Relaxed structures from a DFT study of a free-standing (010) film of 6 cation layers cut from monoclinic (P21/c) Hf0.5Zr0.5O2; Hf and Zr in alternate planes, with 1 × (O replaced by 2 F) on each face per 27 Å² cell

They can include metastable forms, forms that only their symmetry keeps from distorting, and reference structures, such as a clean host or a free molecule. Many lattices were held, and may come from another functional. Learned potentials proposed many of the starting structures, and made any amorphous part.

A film (4 F, 6 Hf, 22 O and 6 Zr atoms), relaxed in r2SCAN+rVV10:
38
Lattice="5.1073 0 0 0.8419 5.2008 0 0 0 29.4" pbc="T T F"
F 3.224 2.529 6.975
O 3.304 5.166 7.143
F 0.759 3.381 7.247
Zr 1.724 1.521 8.033
Hf 4.164 3.808 8.332
O 4.963 1.678 8.869
O 2.719 2.764 9.49
O 2.298 0.164 9.592
O 5.451 4.329 9.895
Zr 3.923 1.111 10.553
Hf 2.072 4.132 11.017
O 0.52 0.834 11.618
O 3.227 2.526 12.021
O 3.659 5.103 12.175
O 0.922 3.45 12.555
Zr 1.678 1.518 13.185
Hf 4.299 3.695 13.615
O 5.006 1.753 14.199
O 2.306 0.097 14.684
O 2.724 2.72 14.727
O 5.453 4.343 15.171
Zr 3.88 1.098 15.786
Hf 2.104 4.121 16.214
O 0.528 0.844 16.811
O 3.241 2.526 17.234
O 3.647 5.107 17.392
O 0.922 3.453 17.757
Zr 1.641 1.537 18.384
Hf 4.338 3.709 18.842
O 5.001 1.742 19.485
O 2.713 2.802 19.809
O 2.294 0.16 19.922
O 5.391 4.255 20.508
Zr 3.728 1.233 21.107
Hf 2.133 4.139 21.327
F 0.357 0.721 22.16
O 2.821 2.554 22.261
F 3.624 5.085 22.425

A film (4 F, 6 Hf, 22 O and 6 Zr atoms), relaxed in r2SCAN+rVV10:
38
Lattice="5.1073 0 0 0.8419 5.2008 0 0 0 29.5" pbc="T T F"
F 3.212 2.526 7.023
O 3.293 5.162 7.19
F 0.748 3.377 7.296
Zr 1.713 1.517 8.082
Hf 4.153 3.805 8.38
O 4.952 1.674 8.917
O 2.709 2.76 9.54
O 2.288 0.16 9.64
O 5.44 4.325 9.945
Zr 3.913 1.107 10.602
Hf 2.061 4.129 11.066
O 0.512 0.834 11.664
O 3.216 2.523 12.072
O 3.65 5.099 12.222
O 0.915 3.451 12.611
Zr 1.669 1.513 13.236
Hf 4.284 3.689 13.662
O 4.992 1.744 14.241
O 2.299 0.09 14.728
O 2.716 2.714 14.786
O 5.439 4.333 15.227
Zr 3.878 1.089 15.836
Hf 2.084 4.123 16.266
O 0.539 0.853 16.844
O 3.231 2.523 17.292
O 3.647 5.099 17.43
O 0.929 3.458 17.834
Zr 1.657 1.53 18.449
Hf 4.284 3.664 18.865
O 4.973 1.693 19.447
O 2.285 0.092 19.94
O 2.725 2.739 19.96
O 5.388 4.245 20.506
Zr 3.897 1.109 21.142
Hf 2.101 4.258 21.38
O 0.437 0.769 22.078
F 2.865 2.6 22.415
F 3.707 5.04 22.477

A film (4 F, 6 Hf, 22 O and 6 Zr atoms), relaxed in r2SCAN+rVV10:
38
Lattice="5.1073 0 0 0.8419 5.2008 0 0 0 29.5" pbc="T T F"
F 3.334 2.475 7.024
F 3.443 5.175 7.104
O 0.878 3.371 7.416
Zr 1.679 1.673 8.077
Hf 4.319 3.702 8.394
O 4.971 1.666 8.988
O 2.309 0.103 9.546
O 2.712 2.704 9.561
O 5.428 4.282 10.031
Zr 3.87 1.06 10.632
Hf 2.091 4.126 11.052
O 0.532 0.837 11.643
O 3.231 2.517 12.078
O 3.657 5.098 12.22
O 0.94 3.458 12.625
Zr 1.662 1.518 13.233
Hf 4.301 3.685 13.665
O 4.996 1.743 14.243
O 2.302 0.089 14.727
O 2.722 2.712 14.783
O 5.443 4.332 15.229
Zr 3.87 1.09 15.838
Hf 2.099 4.115 16.263
O 0.524 0.843 16.856
O 3.237 2.52 17.287
O 3.641 5.102 17.441
O 0.919 3.45 17.811
Zr 1.634 1.532 18.434
Hf 4.332 3.704 18.892
O 4.996 1.736 19.535
O 2.708 2.795 19.861
O 2.288 0.153 19.972
O 5.385 4.249 20.559
Zr 3.721 1.227 21.158
Hf 2.127 4.133 21.378
F 0.35 0.715 22.212
O 2.814 2.547 22.312
F 3.617 5.079 22.476
